Relaxed structures from a DFT study of Ni(acac)2 adsorbed on Al/Ni-terminated NiAl(110) precovered with 7.3 CH3 per nm²

They can include metastable forms and reference structures, such as a clean host or a free molecule. Learned potentials proposed many of the starting structures, and made any amorphous part.

A slab (Al56C22H50Ni57O4), relaxed in rev-vdW-DF2 with the first 56 atoms held:
189
Lattice="14.112 0 0 -4.704 11.6418 0 0 0 25" pbc="T T F"
Ni 0 0 6
Ni 7.056 0 6
Al 4.704 0.832 6
Al 11.76 0.832 6
Ni 2.352 1.663 6
Ni 9.408 1.663 6
Al 0 2.495 6
Al 7.056 2.495 6
Ni 4.704 3.326 6
Ni 11.76 3.326 6
Al 2.352 4.158 6
Al 9.408 4.158 6
Ni 0 4.989 6
Ni 7.056 4.989 6
Al -2.352 5.821 6
Al 4.704 5.821 6
Ni 2.352 6.652 6
Ni 9.408 6.652 6
Al 0 7.484 6
Al 7.056 7.484 6
Ni -2.352 8.316 6
Ni 4.704 8.316 6
Al 2.352 9.147 6
Al 9.408 9.147 6
Ni 0 9.979 6
Ni 7.056 9.979 6
Al -2.352 10.81 6
Al 4.704 10.81 6
Ni 3.528 0 8.037
Ni 10.584 0 8.037
Al 1.176 0.832 8.037
Al 8.232 0.832 8.037
Ni 5.88 1.663 8.037
Ni 12.936 1.663 8.037
Al 3.528 2.495 8.037
Al 10.584 2.495 8.037
Ni 1.176 3.326 8.037
Ni 8.232 3.326 8.037
Al -1.176 4.158 8.037
Al 5.88 4.158 8.037
Ni 3.528 4.989 8.037
Ni 10.584 4.989 8.037
Al 1.176 5.821 8.037
Al 8.232 5.821 8.037
Ni -1.176 6.652 8.037
Ni 5.88 6.652 8.037
Al 3.528 7.484 8.037
Al 10.584 7.484 8.037
Ni 1.176 8.316 8.037
Ni 8.232 8.316 8.037
Al -1.176 9.147 8.037
Al 5.88 9.147 8.037
Ni -3.528 9.979 8.037
Ni 3.528 9.979 8.037
Al 1.176 10.81 8.037
Al 8.232 10.81 8.037
Al 4.699 0.787 10.015
Al 2.38 4.146 9.968
Al 9.438 4.115 9.971
Al 7.087 7.448 9.984
Al 0.039 7.465 9.983
Ni 7.055 9.931 10.015
Ni 0.017 9.954 10.031
Al -2.337 10.79 10.013
Al 4.715 10.789 10.026
Ni 7.103 0.001 10.091
Al 11.771 0.792 10.053
Ni 2.351 1.643 10.099
Ni 9.397 1.612 10.133
Al 0.005 2.476 10.11
Al 7.069 2.477 10.11
Ni 4.72 3.311 10.088
Ni 11.794 3.297 10.127
Ni 0.004 4.948 10.117
Ni 7.059 4.941 10.106
Al -2.326 5.783 10.136
Al 4.73 5.79 10.119
Ni 9.467 6.629 10.121
Ni 2.418 6.66 10.123
Ni -2.342 8.259 10.115
Ni 4.705 8.261 10.116
Al 2.379 9.136 10.086
Al 9.436 9.111 10.075
Ni -4.662 11.629 10.075
Ni 5.78 1.566 11.917
Ni 8.345 3.401 11.946
Ni 1.303 3.455 11.929
Ni 3.508 0.003 12.011
Ni 12.893 1.538 12.017
Ni 3.452 4.915 11.957
Ni 10.476 4.867 11.956
Al 8.229 5.836 12.033
Al 1.186 5.872 12.031
Ni 5.972 6.72 11.955
Ni -1.054 6.765 11.952
Ni 1.135 8.334 11.988
Ni 8.178 8.286 11.972
Al -1.161 9.196 12.035
Al 5.892 9.159 12.035
Ni -3.478 9.997 11.954
Ni 3.571 9.997 11.975
Al 8.252 10.716 12.036
Ni 5.872 11.602 12.008
Al 3.55 2.434 12.108
Al 10.625 2.399 12.112
Al 1.195 10.777 12.106
Al 1.146 0.868 12.165
Al -1.163 4.145 12.306
Al 5.902 4.104 12.308
Al 10.623 7.425 12.302
Al 8.153 0.876 12.35
Al 3.566 7.443 12.365
C 9.742 3.646 13.688
C 2.665 3.662 13.685
C 0.366 7.001 13.678
C 7.417 6.958 13.68
C 5.189 10.217 13.712
C -2.019 10.263 13.658
C 0.246 1.137 13.986
H 13.302 1.51 14.008
H 8.695 3.59 14.047
H 1.61 3.655 14.024
H -0.688 6.939 14.019
H 6.358 6.887 14.009
H 0.759 7.977 14.039
H -3.087 10.181 13.968
H 5.569 11.217 14.017
H -1.679 11.261 14.012
H 3.11 4.608 14.052
H 10.166 4.599 14.06
H 7.804 7.931 14.052
H 4.138 10.154 14.056
H 3.162 2.861 14.274
H 10.275 2.856 14.26
H 0.905 6.235 14.273
H 7.952 6.191 14.275
C 10.612 7.401 14.337
H -1.483 9.534 14.3
H 5.757 9.492 14.329
C 7.904 0.987 14.381
C 5.862 4.125 14.357
C -1.204 4.227 14.353
C 3.555 7.436 14.421
H 0.228 0.181 14.529
H 0.808 1.863 14.592
H 7.233 1.814 14.65
H 5.442 3.182 14.739
H 5.245 4.954 14.736
H -1.771 5.104 14.7
H 10.03 8.26 14.708
H 7.446 0.057 14.755
H 12.429 3.331 14.776
H 6.868 4.231 14.792
H -0.196 4.285 14.795
H 3.117 6.516 14.839
H 10.156 6.493 14.762
H -2.497 7.482 14.782
H 4.572 7.527 14.835
H 2.965 8.289 14.796
H 8.859 1.135 14.912
H 4.481 0.906 15.271
H 12.016 0.412 15.536
C 4.334 0.842 16.365
C 11.903 0.059 16.574
H 3.671 1.659 16.676
H 0.899 10.131 16.71
C -0.991 11.154 16.706
H 6.151 11.423 16.741
H 5.322 0.959 16.829
H -0.184 6.7 16.804
H 6.555 9.082 16.846
C -0.179 10.017 16.829
C 8.132 10.541 16.812
O -2.268 11.16 16.823
H 8.438 6.035 16.87
C 7.629 9.239 16.931
O 9.375 10.856 16.883
H 1.239 7.784 16.982
H 6.803 6.733 17.127
C -0.695 8.754 17.141
Ni -3.334 9.682 17.11
H 12.179 0.896 17.231
C 8.449 8.144 17.239
C 0.221 7.574 17.334
O -1.941 8.494 17.305
C 7.855 6.774 17.438
O 9.719 8.202 17.395
H 0.26 7.317 18.404
H 7.926 6.494 18.5

A slab (Al56C22H50Ni57O4, net moment 1 μB), relaxed in rev-vdW-DF2 with the first 56 atoms held:
189
Lattice="14.112 0 0 -4.704 11.6418 0 0 0 25" pbc="T T F"
Ni 0 0 6
Ni 7.056 0 6
Al 4.704 0.832 6
Al 11.76 0.832 6
Ni 2.352 1.663 6
Ni 9.408 1.663 6
Al 0 2.495 6
Al 7.056 2.495 6
Ni 4.704 3.326 6
Ni 11.76 3.326 6
Al 2.352 4.158 6
Al 9.408 4.158 6
Ni 0 4.989 6
Ni 7.056 4.989 6
Al -2.352 5.821 6
Al 4.704 5.821 6
Ni 2.352 6.652 6
Ni 9.408 6.652 6
Al 0 7.484 6
Al 7.056 7.484 6
Ni -2.352 8.316 6
Ni 4.704 8.316 6
Al 2.352 9.147 6
Al 9.408 9.147 6
Ni 0 9.979 6
Ni 7.056 9.979 6
Al -2.352 10.81 6
Al 4.704 10.81 6
Ni 3.528 0 8.037
Ni 10.584 0 8.037
Al 1.176 0.832 8.037
Al 8.232 0.832 8.037
Ni 5.88 1.663 8.037
Ni 12.936 1.663 8.037
Al 3.528 2.495 8.037
Al 10.584 2.495 8.037
Ni 1.176 3.326 8.037
Ni 8.232 3.326 8.037
Al -1.176 4.158 8.037
Al 5.88 4.158 8.037
Ni 3.528 4.989 8.037
Ni 10.584 4.989 8.037
Al 1.176 5.821 8.037
Al 8.232 5.821 8.037
Ni -1.176 6.652 8.037
Ni 5.88 6.652 8.037
Al 3.528 7.484 8.037
Al 10.584 7.484 8.037
Ni 1.176 8.316 8.037
Ni 8.232 8.316 8.037
Al -1.176 9.147 8.037
Al 5.88 9.147 8.037
Ni -3.528 9.979 8.037
Ni 3.528 9.979 8.037
Al 1.176 10.81 8.037
Al 8.232 10.81 8.037
Al 4.729 0.798 9.95
Al 11.761 0.843 10.015
Al 2.364 4.137 9.952
Al 9.45 4.159 10.023
Ni 7.044 4.973 10.048
Al 0.023 7.471 9.97
Al 7.063 7.486 9.976
Al 9.385 9.125 10.021
Ni 7.118 0.003 10.12
Ni 2.324 1.614 10.093
Ni 9.427 1.666 10.134
Al -0.017 2.465 10.118
Al 7.07 2.473 10.084
Ni 4.755 3.323 10.081
Ni -0.02 4.934 10.084
Al -2.34 5.813 10.083
Al 4.722 5.808 10.101
Ni 2.407 6.655 10.088
Ni 9.421 6.654 10.054
Ni -2.327 8.299 10.13
Ni 4.704 8.287 10.113
Al 2.366 9.134 10.053
Ni -0.043 9.934 10.104
Ni 7.082 10.002 10.116
Al -2.364 10.799 10.095
Al 4.724 10.816 10.059
Ni 9.393 11.623 10.105
Ni 11.748 3.324 10.204
Ni 3.635 0.098 11.902
Ni 5.763 1.595 11.911
Ni 1.277 3.399 11.91
Ni 8.315 3.385 11.9
Ni 3.427 4.93 11.914
Ni -1.063 6.747 11.897
Ni 5.978 6.74 11.922
Ni 1.122 8.327 11.938
Ni -3.667 9.908 11.908
Ni 10.674 0.115 11.973
Ni 12.835 1.547 11.989
Al 3.52 2.51 11.981
Ni 10.554 4.995 12.018
Al 1.171 5.844 11.972
Al 8.225 5.795 12.024
Ni 8.17 8.302 11.958
Ni 3.512 9.963 11.974
Al 5.842 9.213 12.067
Al 1.206 10.753 12.054
Al 10.561 7.48 12.163
Al 1.147 0.811 12.292
Al 8.223 0.886 12.303
Al -1.124 4.118 12.286
Al 5.903 4.137 12.269
Al 3.54 7.422 12.321
Al -1.277 9.239 12.319
Al 10.576 2.537 12.488
Al 8.229 10.76 12.458
C 4.989 0.348 13.607
C 2.737 3.625 13.626
C 0.421 7.004 13.578
C 7.361 6.978 13.633
C 4.84 9.897 13.738
H 10.749 5.206 13.898
C 10.696 6.328 13.887
H 6.293 6.922 13.939
H 0.82 8.002 13.879
H 3.733 9.932 13.912
H 3.943 0.275 13.958
H 5.394 1.304 13.989
H 1.703 3.537 14.005
H 3.144 4.587 13.987
H -0.601 6.941 13.99
H 7.736 7.955 14
H 5.229 10.854 14.095
H 3.306 2.856 14.187
H 1.017 6.29 14.175
H 0.821 11.207 14.184
C 1.372 0.842 14.313
Ni 11.814 0.842 14.266
C 7.94 1.03 14.314
C -0.751 4.16 14.281
C 5.828 4.163 14.315
H 7.864 6.212 14.254
O 10.761 2.522 14.412
H -2.505 6.632 14.419
C 3.494 7.226 14.373
H 5.196 9.11 14.424
C -1.416 9.402 14.356
O 8.068 10.736 14.372
H 9.832 6.582 14.516
H 7.353 1.922 14.567
H -0.718 3.117 14.608
H 0.196 4.628 14.573
H 9.806 8.913 14.589
H -2.009 10.278 14.641
H 7.411 0.146 14.7
H 2.399 0.993 14.671
H 0.745 1.637 14.736
H 5.418 3.23 14.733
H 8.895 4.161 14.656
H 6.831 4.288 14.736
H 5.204 4.993 14.677
H 2.982 6.315 14.714
H -3.702 11.542 14.732
H 8.898 1.077 14.835
H -1.546 4.67 14.844
H 4.503 7.193 14.812
H 2.966 8.082 14.824
H -1.894 8.521 14.806
H -0.42 9.505 14.815
C 8.188 10.012 15.471
C 10.503 3.092 15.574
C 9.443 9.205 15.586
C 9.226 3.869 15.663
O 10.543 0.14 15.855
O 12.917 1.388 15.925
H -3.883 9.831 16.041
H 8.445 3.222 16.093
H 9.303 8.321 16.223
H 9.334 4.753 16.306
C 7.264 9.996 16.497
C 6.111 10.83 16.625
C 11.312 2.972 16.687
C 12.496 2.187 16.803
H 7.465 9.298 17.31
H 4.315 9.93 17.342
H 11.002 3.539 17.566
C 5.138 10.545 17.745
H 0.072 2.995 17.825
C -0.776 2.328 18.05
H 4.702 11.486 18.105
H -0.36 1.35 18.328
H 5.598 9.994 18.576
H 12.776 2.757 18.891

A slab (Al56C22H50Ni57O4), relaxed in rev-vdW-DF2 with the first 56 atoms held:
189
Lattice="14.112 0 0 -4.704 11.6418 0 0 0 25" pbc="T T F"
Ni 0 0 6
Ni 7.056 0 6
Al 4.704 0.832 6
Al 11.76 0.832 6
Ni 2.352 1.663 6
Ni 9.408 1.663 6
Al 0 2.495 6
Al 7.056 2.495 6
Ni 4.704 3.326 6
Ni 11.76 3.326 6
Al 2.352 4.158 6
Al 9.408 4.158 6
Ni 0 4.989 6
Ni 7.056 4.989 6
Al -2.352 5.821 6
Al 4.704 5.821 6
Ni 2.352 6.652 6
Ni 9.408 6.652 6
Al 0 7.484 6
Al 7.056 7.484 6
Ni -2.352 8.316 6
Ni 4.704 8.316 6
Al 2.352 9.147 6
Al 9.408 9.147 6
Ni 0 9.979 6
Ni 7.056 9.979 6
Al -2.352 10.81 6
Al 4.704 10.81 6
Ni 3.528 0 8.037
Ni 10.584 0 8.037
Al 1.176 0.832 8.037
Al 8.232 0.832 8.037
Ni 5.88 1.663 8.037
Ni 12.936 1.663 8.037
Al 3.528 2.495 8.037
Al 10.584 2.495 8.037
Ni 1.176 3.326 8.037
Ni 8.232 3.326 8.037
Al -1.176 4.158 8.037
Al 5.88 4.158 8.037
Ni 3.528 4.989 8.037
Ni 10.584 4.989 8.037
Al 1.176 5.821 8.037
Al 8.232 5.821 8.037
Ni -1.176 6.652 8.037
Ni 5.88 6.652 8.037
Al 3.528 7.484 8.037
Al 10.584 7.484 8.037
Ni 1.176 8.316 8.037
Ni 8.232 8.316 8.037
Al -1.176 9.147 8.037
Al 5.88 9.147 8.037
Ni -3.528 9.979 8.037
Ni 3.528 9.979 8.037
Al 1.176 10.81 8.037
Al 8.232 10.81 8.037
Al 11.752 0.781 10.018
Al 2.387 4.115 9.971
Al 9.436 4.145 9.967
Al 0.036 7.447 9.987
Al 7.094 7.464 9.986
Ni -0.001 9.931 10.007
Ni 7.071 9.951 10.037
Al -2.342 10.787 10.02
Al 4.718 10.786 10.017
Al 4.716 0.793 10.055
Ni 2.339 1.61 10.131
Ni 9.41 1.642 10.092
Al 0.012 2.474 10.111
Al 7.061 2.475 10.103
Ni 4.745 3.294 10.136
Ni 11.774 3.305 10.092
Ni 0.006 4.937 10.105
Ni 7.061 4.949 10.119
Al -2.324 5.787 10.12
Al 4.733 5.784 10.136
Ni 2.418 6.632 10.127
Ni 9.473 6.659 10.125
Ni -2.349 8.258 10.116
Ni 4.714 8.26 10.125
Al 2.383 9.109 10.071
Al 9.436 9.135 10.09
Ni -4.657 11.639 10.092
Ni 2.391 11.622 10.061
Ni 12.832 1.559 11.917
Ni 1.298 3.398 11.942
Ni 8.362 3.452 11.926
Ni 10.548 -0.001 12.024
Ni 5.847 1.538 12.024
Ni 3.426 4.875 11.958
Ni 10.507 4.911 11.955
Al 1.177 5.83 12.034
Al 8.242 5.87 12.034
Ni -1.076 6.717 11.955
Ni 5.996 6.768 11.959
Ni 1.146 8.29 11.973
Ni 8.187 8.332 11.991
Al -1.155 9.155 12.028
Ni -3.474 10.008 11.976
Ni 3.571 9.986 11.961
Al 1.193 10.715 12.025
Ni -1.192 11.593 12.002
Al 8.193 0.865 12.135
Al 3.571 2.395 12.107
Al 10.6 2.426 12.115
Al 5.891 9.2 12.053
Al 8.252 10.775 12.107
Al -1.153 4.099 12.292
Al 5.899 4.148 12.3
Al 1.095 0.88 12.357
Al 3.569 7.425 12.352
Al 10.626 7.445 12.351
C 2.696 3.645 13.683
C 9.711 3.652 13.684
C 0.352 6.912 13.688
C 7.432 6.985 13.688
C -1.877 10.221 13.701
C 5.044 10.28 13.696
C 7.185 1.141 13.909
H 6.108 1.453 13.977
H 8.662 3.644 14.04
H 3.127 4.6 14.045
H 10.159 4.6 14.046
H -0.709 6.864 14.013
H 6.378 6.928 14.026
H 0.756 7.886 14.033
H 7.833 7.957 14.047
H -2.931 10.17 14.04
H 3.975 10.194 13.997
H -1.47 11.198 14.042
H 1.653 3.595 14.053
H 5.378 11.276 14.06
H 3.234 2.858 14.253
H 10.217 2.86 14.279
C -1.197 4.093 14.338
C 5.857 4.218 14.34
H 0.874 6.147 14.297
H 7.963 6.213 14.282
H -1.338 9.457 14.297
H 5.576 9.545 14.333
H 7.224 0.176 14.435
C 0.878 1.001 14.39
C 3.564 7.401 14.402
C 10.621 7.426 14.403
H 7.724 1.887 14.514
H 0.208 1.827 14.668
H 12.49 3.145 14.7
H 5.37 3.317 14.741
H -1.818 4.916 14.726
H 5.287 5.091 14.691
H 0.432 0.071 14.777
H -0.193 4.193 14.779
H 6.852 4.262 14.81
H 3.079 6.501 14.81
H 10.173 6.505 14.807
H 4.58 7.436 14.826
H -2.475 7.496 14.823
H 3.019 8.276 14.79
H 10.04 8.278 14.793
H 1.844 1.154 14.899
H 11.911 0.198 15.41
H 0.999 9.547 15.374
C 0.764 9.717 16.439
C 11.701 0.165 16.494
H -0.295 9.481 16.608
H 3.735 0.131 16.782
O 9.392 0.551 16.801
C 10.556 1.092 16.811
H 6.735 10.776 16.763
C 1.087 11.149 16.769
C 4.769 0.457 16.89
H 4.088 3.694 16.868
O 2.341 11.396 16.881
H 12.619 0.472 17.012
H 11.836 2.8 17.04
H 9.413 5.465 16.953
H 1.401 9.04 17.024
Ni 7.794 1.425 17.097
H 2.927 2.342 17.116
C 10.805 2.449 17.05
C 5.026 1.798 17.206
H 11.141 5.067 17.24
O 8.53 3.099 17.307
C 9.783 3.378 17.277
O 6.195 2.304 17.351
C 3.892 2.765 17.423
C 10.107 4.827 17.519
H 3.841 3.029 18.491
H 9.963 5.059 18.586
